Relaxed structures from a DFT study of Al on Mo's site in free-standing monolayer 2H-MoS2

They can include metastable forms and reference structures, such as a clean host or a free molecule. Learned potentials proposed many of the starting structures, and made any amorphous part.

A slab (AlMo35S72, net moment 3 μB), relaxed in HSE06:
108
Lattice="18.902 0 0 -9.451 16.3696 0 0 0 19" pbc="T T F"
S -1.581 4.587 7.94
S 1.581 4.587 7.94
S -3.153 7.285 7.95
S 3.153 7.285 7.95
S -1.572 10.005 7.949
S 1.573 10.005 7.949
S -6.269 12.706 7.94
S 0 12.729 7.949
S 6.269 12.706 7.94
S -4.688 15.445 7.94
S 4.688 15.445 7.94
S 3.147 1.816 7.965
S 6.306 1.82 7.952
S 9.451 1.82 7.951
S 12.596 1.82 7.952
S 15.755 1.817 7.965
S 0 1.857 7.975
S 7.877 4.548 7.952
S 11.025 4.548 7.952
S 4.729 4.551 7.951
S 14.173 4.551 7.951
S 0 7.291 7.951
S 6.302 7.275 7.951
S 9.451 7.274 7.952
S 12.6 7.275 7.951
S -4.718 9.997 7.95
S 4.719 9.997 7.95
S 7.874 9.999 7.952
S 11.028 9.999 7.952
S -3.137 12.724 7.951
S 3.137 12.724 7.951
S 9.451 12.736 7.966
S -7.841 15.44 7.974
S 7.842 15.441 7.975
S -1.566 15.457 7.95
S 1.566 15.457 7.95
Al 0 -0.001 9.5
Mo 9.451 0 9.5
Mo 4.733 2.733 9.5
Mo 7.878 2.728 9.5
Mo 11.023 2.728 9.5
Mo 14.169 2.733 9.5
Mo -1.592 2.806 9.5
Mo 1.592 2.806 9.5
Mo -3.155 5.472 9.5
Mo 0 5.477 9.5
Mo 3.155 5.472 9.5
Mo 6.302 5.459 9.5
Mo 9.451 5.456 9.5
Mo 12.6 5.459 9.5
Mo -4.726 8.185 9.5
Mo -1.576 8.193 9.5
Mo 1.576 8.193 9.5
Mo 4.726 8.184 9.5
Mo 7.875 8.182 9.5
Mo 11.027 8.182 9.5
Mo -6.289 10.901 9.5
Mo -3.144 10.908 9.5
Mo 0 10.913 9.5
Mo 3.144 10.908 9.5
Mo 6.289 10.901 9.5
Mo 9.451 10.904 9.5
Mo -7.817 13.588 9.5
Mo -4.708 13.631 9.5
Mo -1.568 13.638 9.5
Mo 1.568 13.638 9.5
Mo 4.708 13.631 9.5
Mo 7.817 13.588 9.5
Mo -6.225 16.345 9.5
Mo 6.225 16.345 9.5
Mo -3.134 16.365 9.5
Mo 3.134 16.365 9.5
S 3.147 1.817 11.035
S 6.306 1.82 11.048
S 9.451 1.82 11.049
S 12.596 1.82 11.048
S 15.755 1.817 11.034
S 0 1.858 11.025
S 7.877 4.548 11.047
S 11.025 4.548 11.047
S 4.729 4.551 11.048
S 14.173 4.551 11.048
S -3.152 7.285 11.05
S 0 7.29 11.048
S 3.153 7.285 11.049
S 6.302 7.275 11.049
S 9.451 7.274 11.047
S 12.6 7.275 11.049
S -4.718 9.997 11.05
S 4.718 9.997 11.05
S 7.874 9.998 11.048
S 11.028 9.999 11.048
S -3.137 12.724 11.049
S 3.137 12.724 11.049
S 9.451 12.736 11.035
S -7.842 15.44 11.026
S 7.843 15.441 11.025
S -1.566 15.457 11.05
S 1.566 15.457 11.05
S -1.581 4.587 11.06
S 1.581 4.587 11.059
S -1.572 10.005 11.05
S 1.573 10.005 11.05
S -6.269 12.706 11.06
S 0 12.729 11.05
S 6.269 12.706 11.06
S -4.688 15.445 11.06
S 4.688 15.445 11.06

A slab (AlMo35S72, net moment 1 μB), relaxed in HSE06:
108
Lattice="18.902 0 0 -9.451 16.3696 0 0 0 19" pbc="T T F"
S -1.581 4.589 7.94
S 1.581 4.589 7.94
S -3.153 7.286 7.95
S 3.153 7.286 7.95
S -1.573 10.006 7.949
S 1.573 10.005 7.949
S 4.719 9.997 7.95
S -6.269 12.707 7.943
S 0 12.729 7.949
S 6.27 12.707 7.942
S -4.686 15.445 7.941
S 4.686 15.445 7.941
S -1.565 15.457 7.95
S 1.565 15.457 7.95
S 3.146 1.818 7.965
S 6.306 1.82 7.951
S 9.451 1.82 7.951
S 12.596 1.82 7.951
S 15.756 1.818 7.966
S 0 1.863 7.975
S 7.877 4.548 7.952
S 11.025 4.548 7.952
S 4.729 4.551 7.951
S 14.173 4.551 7.952
S 0 7.292 7.95
S 6.302 7.275 7.951
S 9.451 7.274 7.952
S 12.6 7.275 7.951
S -4.718 9.997 7.95
S 7.874 9.999 7.952
S 11.028 9.999 7.952
S -3.137 12.724 7.951
S 3.137 12.724 7.951
S 9.452 12.735 7.964
S -7.84 15.442 7.976
S 7.841 15.442 7.976
Al 0 0.005 9.5
Mo 9.451 0 9.5
Mo 4.734 2.732 9.5
Mo 7.879 2.728 9.5
Mo 11.024 2.729 9.5
Mo 14.168 2.732 9.5
Mo -1.594 2.807 9.5
Mo 1.594 2.807 9.5
Mo -3.155 5.473 9.5
Mo 0 5.479 9.499
Mo 3.155 5.473 9.499
Mo 6.302 5.459 9.499
Mo 9.451 5.457 9.5
Mo 12.6 5.459 9.5
Mo -4.726 8.185 9.5
Mo -1.576 8.193 9.5
Mo 1.577 8.193 9.5
Mo 4.726 8.185 9.5
Mo 7.875 8.182 9.5
Mo 11.027 8.182 9.5
Mo -6.289 10.901 9.5
Mo -3.144 10.908 9.5
Mo 0 10.913 9.5
Mo 3.144 10.909 9.5
Mo 6.29 10.9 9.5
Mo 9.451 10.905 9.5
Mo -7.822 13.589 9.501
Mo -4.706 13.631 9.5
Mo -1.568 13.638 9.5
Mo 1.568 13.638 9.5
Mo 4.706 13.631 9.5
Mo 7.822 13.589 9.501
Mo -6.226 16.344 9.5
Mo 6.226 16.344 9.5
Mo -3.133 16.366 9.5
Mo 3.133 16.366 9.5
S 3.146 1.818 11.034
S 6.306 1.82 11.048
S 9.451 1.82 11.048
S 12.596 1.82 11.049
S 15.756 1.819 11.035
S 0 1.863 11.025
S 7.877 4.548 11.047
S 11.025 4.548 11.047
S 4.729 4.551 11.047
S 14.173 4.551 11.048
S -3.153 7.285 11.05
S 0 7.292 11.049
S 3.153 7.285 11.049
S 6.302 7.275 11.048
S 9.451 7.274 11.047
S 12.6 7.275 11.049
S 4.719 9.997 11.05
S 7.874 9.998 11.049
S 11.028 9.998 11.049
S -3.136 12.724 11.049
S 3.137 12.724 11.049
S 9.451 12.735 11.037
S -7.84 15.442 11.025
S 7.841 15.442 11.025
S -1.565 15.457 11.05
S 1.565 15.457 11.05
S -1.581 4.589 11.059
S 1.582 4.589 11.059
S -4.718 9.997 11.05
S -1.572 10.005 11.051
S 1.573 10.005 11.05
S -6.269 12.707 11.059
S 0 12.729 11.051
S 6.27 12.707 11.058
S -4.686 15.445 11.06
S 4.686 15.445 11.06

A slab (AlMo35S72, net moment 1 μB), relaxed in HSE06:
108
Lattice="18.902 0 0 -9.451 16.3696 0 0 0 19" pbc="T T F"
S -1.581 4.586 7.942
S 1.582 4.588 7.94
S -3.152 7.285 7.95
S 3.153 7.285 7.95
S -1.572 10.005 7.949
S 1.573 10.005 7.949
S -6.268 12.706 7.941
S 0 12.729 7.949
S 6.268 12.705 7.941
S -4.686 15.444 7.941
S 4.689 15.445 7.943
S 3.148 1.815 7.965
S 6.306 1.82 7.952
S 9.451 1.82 7.951
S 12.596 1.82 7.952
S 15.754 1.817 7.964
S 0.002 1.857 7.976
S 7.877 4.548 7.952
S 11.025 4.548 7.952
S 4.729 4.551 7.951
S 14.173 4.551 7.952
S 0 7.291 7.95
S 6.302 7.275 7.951
S 9.451 7.274 7.952
S 12.6 7.275 7.951
S -4.718 9.996 7.95
S 4.718 9.997 7.95
S 7.874 9.999 7.952
S 11.027 9.999 7.952
S -3.136 12.724 7.951
S 3.137 12.724 7.951
S 9.453 12.736 7.966
S -7.837 15.438 7.975
S 7.843 15.438 7.976
S -1.565 15.457 7.95
S 1.566 15.457 7.95
Mo 9.451 0 9.5
Mo 4.732 2.733 9.5
Mo 7.879 2.728 9.5
Mo 11.024 2.728 9.5
Mo 14.17 2.732 9.5
Mo -1.593 2.8 9.5
Mo 1.59 2.805 9.5
Mo -3.155 5.473 9.5
Mo 0.001 5.478 9.5
Mo 3.156 5.473 9.499
Mo 6.302 5.458 9.5
Mo 9.451 5.456 9.5
Mo 12.6 5.459 9.5
Mo -4.726 8.184 9.5
Mo -1.576 8.192 9.5
Mo 1.576 8.193 9.5
Mo 4.726 8.185 9.5
Mo 7.875 8.182 9.5
Mo 11.027 8.182 9.5
Mo -6.289 10.901 9.5
Mo -3.144 10.908 9.5
Mo 0 10.913 9.5
Mo 3.144 10.908 9.5
Mo 6.289 10.9 9.5
Mo 9.45 10.905 9.5
Mo -7.817 13.586 9.5
Mo -4.706 13.63 9.5
Mo -1.567 13.638 9.5
Mo 1.568 13.638 9.5
Mo 4.707 13.63 9.501
Mo 7.816 13.59 9.501
Mo -6.223 16.346 9.5
Mo 6.229 16.349 9.501
Al -9.447 16.367 9.5
Mo -3.133 16.365 9.5
Mo 3.134 16.366 9.5
S 3.148 1.815 11.034
S 6.305 1.82 11.048
S 9.451 1.82 11.049
S 12.596 1.82 11.049
S 15.754 1.817 11.036
S 0.003 1.858 11.024
S 7.877 4.548 11.047
S 11.025 4.548 11.048
S 4.729 4.551 11.048
S 14.173 4.551 11.048
S -3.152 7.285 11.05
S 0 7.291 11.049
S 3.153 7.285 11.05
S 6.302 7.274 11.048
S 9.451 7.274 11.048
S 12.6 7.275 11.049
S -4.718 9.996 11.05
S 7.874 9.998 11.049
S 11.027 9.999 11.048
S -3.136 12.724 11.049
S 3.137 12.724 11.05
S 9.453 12.736 11.035
S -7.837 15.438 11.025
S 7.843 15.438 11.025
S -1.581 4.586 11.058
S 1.582 4.588 11.059
S -1.572 10.005 11.051
S 1.573 10.005 11.051
S 4.718 9.996 11.05
S -6.268 12.706 11.06
S 0 12.729 11.051
S 6.268 12.705 11.06
S -4.687 15.445 11.06
S 4.689 15.445 11.058
S -1.565 15.457 11.05
S 1.566 15.457 11.05

A slab (AlMo35S72, charge -1, net moment 2 μB), relaxed in r2SCAN+rVV10:
108
Lattice="19.0338 0 0 -9.5169 16.4837 0 0 0 19" pbc="T T F"
S 3.193 1.843 7.934
S 6.357 1.832 7.941
S 9.522 1.831 7.941
S 12.692 1.829 7.944
S -1.584 4.614 7.931
S 1.598 4.595 7.936
S 4.766 4.589 7.941
S 7.937 4.582 7.941
S 11.108 4.579 7.943
S 14.279 4.578 7.942
S -3.17 7.333 7.94
S 0.004 7.336 7.94
S 3.173 7.333 7.937
S 6.348 7.33 7.941
S 9.52 7.329 7.943
S 12.692 7.327 7.941
S -4.751 10.07 7.94
S -1.584 10.074 7.938
S 1.581 10.072 7.938
S 4.748 10.065 7.94
S 7.931 10.076 7.943
S 11.105 10.077 7.942
S -6.311 12.804 7.93
S -3.161 12.818 7.94
S -0.003 12.816 7.939
S 3.153 12.809 7.941
S 6.303 12.792 7.93
S 4.714 15.546 7.931
S -4.738 15.569 7.936
S -1.579 15.564 7.937
S 1.574 15.562 7.94
S -0.003 1.848 7.966
S 15.878 1.82 7.96
S 9.516 12.841 7.961
S 7.891 15.544 7.977
S -7.916 15.555 7.965
Al 0.028 0.015 9.495
Mo 3.225 0.031 9.495
Mo 7.94 2.749 9.496
Mo 11.107 2.746 9.497
Mo 14.277 2.747 9.499
Mo -1.579 2.818 9.498
Mo 1.639 2.777 9.495
Mo 4.773 2.755 9.495
Mo -3.171 5.507 9.497
Mo 0.005 5.511 9.496
Mo 3.175 5.512 9.495
Mo 6.352 5.5 9.495
Mo 9.522 5.497 9.496
Mo 12.694 5.496 9.497
Mo -4.755 8.243 9.497
Mo -1.583 8.248 9.496
Mo 1.588 8.247 9.496
Mo 4.756 8.241 9.497
Mo 7.932 8.245 9.497
Mo 11.108 8.245 9.497
Mo -6.332 10.984 9.497
Mo -3.164 10.987 9.496
Mo -0.002 10.987 9.497
Mo 3.162 10.981 9.498
Mo 6.328 10.976 9.499
Mo 9.518 10.99 9.498
Mo -7.863 13.706 9.497
Mo -4.742 13.731 9.496
Mo -1.58 13.734 9.496
Mo 1.574 13.73 9.498
Mo 4.731 13.72 9.5
Mo 7.856 13.681 9.501
Mo 6.261 16.448 9.502
Mo -3.155 16.477 9.495
Mo -0.002 16.481 9.497
Mo 3.153 16.475 9.499
S -0.002 1.849 11.027
S 6.356 1.832 11.049
S 15.878 1.822 11.039
S 4.765 4.588 11.049
S 9.518 12.841 11.037
S 7.892 15.544 11.024
S -7.916 15.557 11.026
S 3.193 1.843 11.055
S 9.521 1.832 11.052
S 12.691 1.83 11.053
S -1.583 4.615 11.063
S 1.599 4.594 11.055
S 7.936 4.581 11.051
S 11.107 4.58 11.051
S 14.279 4.579 11.053
S -3.17 7.334 11.053
S 0.004 7.336 11.053
S 3.173 7.332 11.055
S 6.347 7.328 11.052
S 9.52 7.329 11.051
S 12.692 7.328 11.053
S -4.75 10.07 11.053
S -1.584 10.074 11.055
S 1.58 10.071 11.056
S 4.747 10.063 11.056
S 7.931 10.075 11.053
S 11.106 10.077 11.053
S -6.31 12.804 11.063
S -3.161 12.818 11.053
S -0.004 12.816 11.056
S 3.151 12.808 11.056
S 6.303 12.791 11.07
S 4.713 15.546 11.07
S -4.739 15.57 11.054
S -1.581 15.564 11.055
S 1.572 15.562 11.056

A slab (AlMo35S72, charge -1), relaxed in r2SCAN+rVV10:
108
Lattice="19.0338 0 0 -9.5169 16.4837 0 0 0 19" pbc="T T F"
S 6.348 1.832 7.946
S 9.518 1.831 7.944
S 12.689 1.832 7.944
S -1.591 4.615 7.941
S 1.595 4.615 7.941
S 4.761 4.58 7.945
S 7.932 4.579 7.946
S 11.104 4.579 7.945
S 14.276 4.58 7.944
S -3.171 7.336 7.942
S 0.002 7.344 7.941
S 3.175 7.336 7.942
S 6.346 7.326 7.945
S 9.518 7.326 7.945
S 12.691 7.327 7.944
S -4.749 10.068 7.942
S -1.581 10.075 7.942
S 1.585 10.075 7.942
S 4.752 10.068 7.942
S 7.932 10.072 7.944
S 11.105 10.072 7.944
S -6.315 12.797 7.941
S -3.155 12.812 7.942
S 0.002 12.818 7.942
S 3.159 12.812 7.941
S 6.318 12.797 7.94
S -4.722 15.556 7.942
S -1.576 15.565 7.942
S 1.579 15.564 7.942
S 4.725 15.556 7.94
S 3.167 1.828 7.952
S 15.872 1.827 7.951
S 0.002 1.878 7.976
S 9.519 12.83 7.951
S -7.889 15.546 7.976
S 7.893 15.545 7.975
Al 0.001 0.001 9.501
Mo 9.519 -0.001 9.5
Mo 4.761 2.749 9.501
Mo 7.934 2.747 9.501
Mo 11.104 2.747 9.5
Mo 14.276 2.748 9.499
Mo -1.6 2.808 9.5
Mo 1.604 2.807 9.501
Mo -3.176 5.512 9.5
Mo 0.002 5.523 9.5
Mo 3.179 5.512 9.501
Mo 6.346 5.497 9.501
Mo 9.519 5.495 9.5
Mo 12.691 5.496 9.5
Mo -4.755 8.243 9.5
Mo 4.758 8.243 9.5
Mo 7.931 8.242 9.5
Mo 11.106 8.242 9.5
Mo -1.584 8.251 9.5
Mo 1.587 8.251 9.5
Mo -6.331 10.977 9.5
Mo -3.163 10.986 9.5
Mo 0.002 10.989 9.5
Mo 3.166 10.986 9.5
Mo 6.334 10.976 9.5
Mo 9.518 10.988 9.5
Mo -7.885 13.693 9.5
Mo -4.733 13.723 9.501
Mo -1.577 13.732 9.5
Mo 1.581 13.732 9.5
Mo 4.736 13.723 9.499
Mo 7.889 13.693 9.499
Mo -6.284 16.468 9.501
Mo -3.153 16.48 9.501
Mo 3.157 16.48 9.499
Mo 6.287 16.467 9.499
S 3.166 1.827 11.05
S 15.871 1.827 11.048
S 0.001 1.878 11.025
S 9.518 12.83 11.048
S -7.89 15.545 11.025
S 7.892 15.545 11.024
S 6.348 1.832 11.057
S 9.519 1.831 11.056
S 12.69 1.832 11.055
S -1.592 4.615 11.059
S 1.594 4.615 11.06
S 4.761 4.581 11.057
S 7.933 4.579 11.055
S 11.105 4.579 11.055
S 14.276 4.58 11.055
S -3.172 7.336 11.058
S 0.002 7.344 11.059
S 3.175 7.336 11.059
S 6.346 7.327 11.056
S 9.519 7.327 11.055
S 12.691 7.327 11.056
S -4.749 10.068 11.058
S -1.581 10.075 11.059
S 1.585 10.076 11.059
S 4.752 10.068 11.058
S 7.932 10.072 11.055
S 11.105 10.072 11.055
S -6.315 12.797 11.06
S -3.155 12.812 11.059
S 0.002 12.818 11.059
S 3.159 12.812 11.058
S 6.318 12.797 11.059
S -4.722 15.556 11.06
S -1.576 15.564 11.059
S 1.58 15.564 11.058
S 4.725 15.556 11.059

A slab (AlMo35S72, charge -1, net moment 2 μB), relaxed in HSE06:
108
Lattice="18.902 0 0 -9.451 16.3696 0 0 0 19" pbc="T T F"
S 3.175 1.832 7.948
S -1.573 4.584 7.94
S 1.588 4.563 7.948
S 3.15 7.282 7.948
S -1.574 10.004 7.949
S 1.569 10.002 7.949
S 4.713 9.994 7.95
S -6.267 12.715 7.941
S -0.005 12.727 7.949
S 3.128 12.719 7.95
S 6.255 12.701 7.937
S 4.676 15.437 7.937
S -4.705 15.463 7.949
S -1.57 15.456 7.948
S 1.56 15.454 7.95
S -0.001 1.841 7.975
S 6.315 1.82 7.954
S 9.455 1.819 7.952
S 12.602 1.817 7.953
S 15.768 1.809 7.971
S 11.03 4.548 7.953
S 14.179 4.547 7.952
S 4.733 4.558 7.953
S 7.882 4.55 7.952
S -3.149 7.283 7.951
S 0.003 7.285 7.951
S 6.303 7.279 7.952
S 9.454 7.279 7.954
S 12.603 7.277 7.952
S -4.718 10.001 7.952
S 7.875 10.006 7.953
S 11.028 10.007 7.953
S -3.141 12.73 7.952
S 9.451 12.752 7.972
S -7.856 15.447 7.974
S 7.826 15.431 7.983
Al 0.033 0.018 9.499
Mo 3.207 0.035 9.5
Mo 4.743 2.738 9.499
Mo 7.886 2.732 9.499
Mo 11.029 2.727 9.499
Mo 14.176 2.729 9.499
Mo -1.57 2.804 9.5
Mo 1.634 2.759 9.499
Mo -3.149 5.469 9.499
Mo 0.004 5.472 9.499
Mo 3.154 5.475 9.499
Mo 6.308 5.463 9.499
Mo 9.455 5.459 9.499
Mo 12.605 5.459 9.499
Mo -4.723 8.186 9.5
Mo -1.573 8.191 9.499
Mo 1.576 8.19 9.499
Mo 4.722 8.183 9.5
Mo 7.876 8.188 9.5
Mo 11.03 8.187 9.5
Mo -6.289 10.908 9.5
Mo -3.144 10.911 9.5
Mo -0.003 10.911 9.5
Mo 3.138 10.905 9.5
Mo 6.282 10.899 9.5
Mo 9.451 10.913 9.5
Mo -7.807 13.608 9.5
Mo -4.711 13.637 9.5
Mo -1.57 13.639 9.5
Mo 1.562 13.635 9.5
Mo 4.695 13.624 9.5
Mo 7.796 13.583 9.5
Mo 6.21 16.331 9.5
Mo -3.133 16.363 9.5
Mo -0.003 16.367 9.5
Mo 3.129 16.361 9.5
S -0.001 1.842 11.024
S 6.315 1.82 11.045
S 9.455 1.819 11.047
S 12.602 1.817 11.046
S 15.768 1.81 11.029
S 11.03 4.548 11.045
S 14.18 4.547 11.047
S 4.733 4.559 11.045
S 7.882 4.55 11.047
S -3.149 7.283 11.048
S 0.003 7.285 11.048
S 6.303 7.279 11.047
S 9.454 7.278 11.046
S 12.604 7.277 11.047
S -4.718 10.001 11.048
S 1.569 10.002 11.05
S 4.713 9.993 11.049
S 7.874 10.005 11.047
S 11.028 10.006 11.047
S -3.14 12.73 11.048
S 3.128 12.719 11.049
S 9.451 12.751 11.029
S -7.857 15.448 11.025
S 7.826 15.431 11.016
S 1.56 15.454 11.049
S 3.175 1.833 11.051
S -1.573 4.585 11.059
S 1.588 4.563 11.05
S 3.15 7.281 11.051
S -1.574 10.004 11.05
S -6.267 12.715 11.06
S -0.005 12.727 11.05
S 6.255 12.701 11.063
S 4.676 15.437 11.062
S -4.705 15.464 11.052
S -1.57 15.457 11.051

A slab (AlMo35S72, charge -1), relaxed in HSE06:
108
Lattice="18.902 0 0 -9.451 16.3696 0 0 0 19" pbc="T T F"
S 3.172 1.831 7.949
S -1.574 4.586 7.942
S 1.588 4.565 7.949
S 3.15 7.282 7.949
S -1.574 10.004 7.949
S 1.569 10.002 7.949
S -6.266 12.714 7.942
S -0.004 12.727 7.95
S 6.257 12.701 7.938
S 4.677 15.438 7.939
S -4.703 15.462 7.949
S -1.569 15.456 7.949
S -0.001 1.847 7.976
S 6.313 1.82 7.954
S 9.455 1.819 7.953
S 12.602 1.817 7.953
S 15.768 1.811 7.97
S 7.881 4.55 7.953
S 11.03 4.548 7.954
S 14.179 4.547 7.953
S 4.733 4.558 7.954
S -3.149 7.284 7.951
S 0.003 7.286 7.951
S 6.303 7.279 7.953
S 9.453 7.278 7.954
S 12.603 7.276 7.952
S -4.718 10 7.951
S 4.713 9.994 7.95
S 7.875 10.005 7.953
S 11.028 10.006 7.953
S -3.139 12.729 7.951
S 3.129 12.719 7.95
S 9.453 12.75 7.97
S -7.852 15.445 7.975
S 7.829 15.433 7.984
S 1.561 15.454 7.95
Al 0.031 0.018 9.5
Mo 3.207 0.03 9.5
Mo 4.741 2.737 9.5
Mo 7.885 2.731 9.5
Mo 11.029 2.727 9.5
Mo 14.176 2.729 9.5
Mo -1.572 2.803 9.5
Mo 1.629 2.762 9.5
Mo -3.15 5.47 9.5
Mo 0.003 5.474 9.5
Mo 3.154 5.475 9.5
Mo 6.308 5.463 9.5
Mo 9.455 5.459 9.5
Mo 12.605 5.459 9.5
Mo -4.723 8.186 9.5
Mo -1.573 8.192 9.5
Mo 1.576 8.191 9.5
Mo 4.722 8.184 9.5
Mo 7.876 8.188 9.5
Mo 11.03 8.187 9.5
Mo -6.289 10.906 9.5
Mo -3.143 10.911 9.5
Mo -0.003 10.911 9.5
Mo 3.139 10.905 9.5
Mo 6.283 10.899 9.5
Mo 9.452 10.912 9.5
Mo -7.809 13.606 9.5
Mo -4.709 13.635 9.5
Mo -1.569 13.639 9.5
Mo 1.563 13.635 9.5
Mo 4.696 13.624 9.5
Mo 7.801 13.583 9.5
Mo 6.213 16.334 9.5
Mo -3.132 16.363 9.5
Mo -0.002 16.367 9.5
Mo 3.129 16.361 9.5
S -0.001 1.847 11.025
S 6.313 1.82 11.046
S 9.455 1.819 11.047
S 12.602 1.817 11.047
S 15.768 1.811 11.03
S 7.881 4.55 11.047
S 11.03 4.548 11.046
S 14.179 4.547 11.047
S 4.733 4.558 11.046
S -3.149 7.284 11.049
S 0.003 7.286 11.049
S 6.303 7.279 11.047
S 9.453 7.278 11.046
S 12.603 7.276 11.048
S -4.718 10 11.049
S 4.713 9.994 11.05
S 7.875 10.005 11.047
S 11.028 10.006 11.047
S -3.139 12.729 11.049
S 3.129 12.719 11.05
S 9.452 12.75 11.03
S -7.852 15.445 11.024
S 7.829 15.433 11.016
S 1.561 15.454 11.05
S 3.172 1.831 11.051
S -1.574 4.586 11.058
S 1.588 4.565 11.051
S 3.15 7.282 11.051
S -1.574 10.004 11.05
S 1.569 10.002 11.05
S -6.266 12.714 11.058
S -0.004 12.727 11.05
S 6.257 12.701 11.062
S 4.677 15.438 11.062
S -4.703 15.462 11.051
S -1.569 15.457 11.051

A slab (AlMo35S72, charge -2, net moment 1 μB), relaxed in r2SCAN+rVV10:
108
Lattice="19.0338 0 0 -9.5169 16.4837 0 0 0 19" pbc="T T F"
S 3.184 1.838 7.948
S 6.351 1.828 7.948
S 9.522 1.828 7.945
S 12.699 1.825 7.945
S -1.58 4.625 7.931
S 1.598 4.613 7.935
S 4.76 4.587 7.947
S 7.934 4.577 7.946
S 11.111 4.575 7.947
S 14.286 4.573 7.946
S -3.17 7.338 7.943
S 0.003 7.346 7.942
S 3.172 7.34 7.94
S 6.344 7.326 7.946
S 9.52 7.324 7.946
S 12.695 7.323 7.945
S -4.752 10.074 7.942
S -1.585 10.078 7.941
S 1.58 10.077 7.941
S 4.747 10.067 7.94
S 7.924 10.068 7.947
S 11.109 10.07 7.948
S -6.335 12.812 7.939
S -3.169 12.819 7.945
S -0.004 12.817 7.941
S 3.157 12.808 7.942
S 6.322 12.794 7.935
S 9.518 12.808 7.947
S 4.722 15.54 7.931
S -4.745 15.564 7.939
S -1.583 15.562 7.942
S 1.577 15.56 7.943
S 15.894 1.813 7.966
S 0.008 1.867 7.979
S 7.905 15.544 7.979
S -7.936 15.571 7.969
Mo 3.227 0.016 9.5
Mo 7.938 2.744 9.5
Mo 11.111 2.74 9.5
Mo 14.286 2.741 9.5
Mo -1.573 2.835 9.5
Mo 1.634 2.808 9.5
Mo 4.766 2.754 9.5
Mo -3.167 5.512 9.5
Mo 0.007 5.523 9.5
Mo 3.172 5.521 9.5
Mo 6.348 5.497 9.5
Mo 9.522 5.492 9.5
Mo 12.699 5.491 9.5
Mo -4.754 8.246 9.5
Mo 4.754 8.245 9.5
Mo 7.93 8.238 9.5
Mo 11.109 8.237 9.5
Mo -1.583 8.254 9.5
Mo 1.587 8.254 9.5
Mo -6.328 10.986 9.5
Mo -3.167 10.988 9.5
Mo -0.003 10.991 9.5
Mo 3.162 10.982 9.5
Mo 6.322 10.976 9.5
Mo 9.515 10.979 9.5
Mo -4.752 13.733 9.5
Mo -1.582 13.733 9.5
Mo 1.577 13.728 9.5
Mo 4.737 13.717 9.5
Mo 7.904 13.666 9.5
Mo 11.115 13.682 9.501
Mo 6.277 16.428 9.5
Al -9.487 16.467 9.499
Mo -3.161 16.471 9.5
Mo -0.001 16.478 9.5
Mo 3.16 16.471 9.5
S 15.894 1.813 11.034
S 0.008 1.867 11.021
S 7.907 15.545 11.019
S -7.936 15.572 11.031
S 3.184 1.838 11.052
S 6.351 1.828 11.052
S 9.523 1.828 11.054
S 12.699 1.825 11.054
S -1.58 4.626 11.069
S 1.598 4.613 11.065
S 4.76 4.587 11.053
S 7.934 4.577 11.054
S 11.111 4.574 11.053
S 14.286 4.573 11.054
S -3.17 7.338 11.056
S 0.003 7.346 11.057
S 3.172 7.34 11.06
S 6.344 7.326 11.054
S 9.52 7.324 11.054
S 12.695 7.323 11.054
S -4.752 10.073 11.058
S -1.585 10.078 11.058
S 1.58 10.077 11.058
S 4.747 10.067 11.06
S 7.924 10.068 11.053
S 11.109 10.07 11.052
S -6.334 12.812 11.062
S -3.168 12.819 11.055
S -0.003 12.817 11.058
S 3.157 12.808 11.057
S 6.322 12.794 11.064
S 9.517 12.808 11.053
S 4.722 15.54 11.068
S -4.745 15.564 11.062
S -1.582 15.562 11.058
S 1.577 15.56 11.056
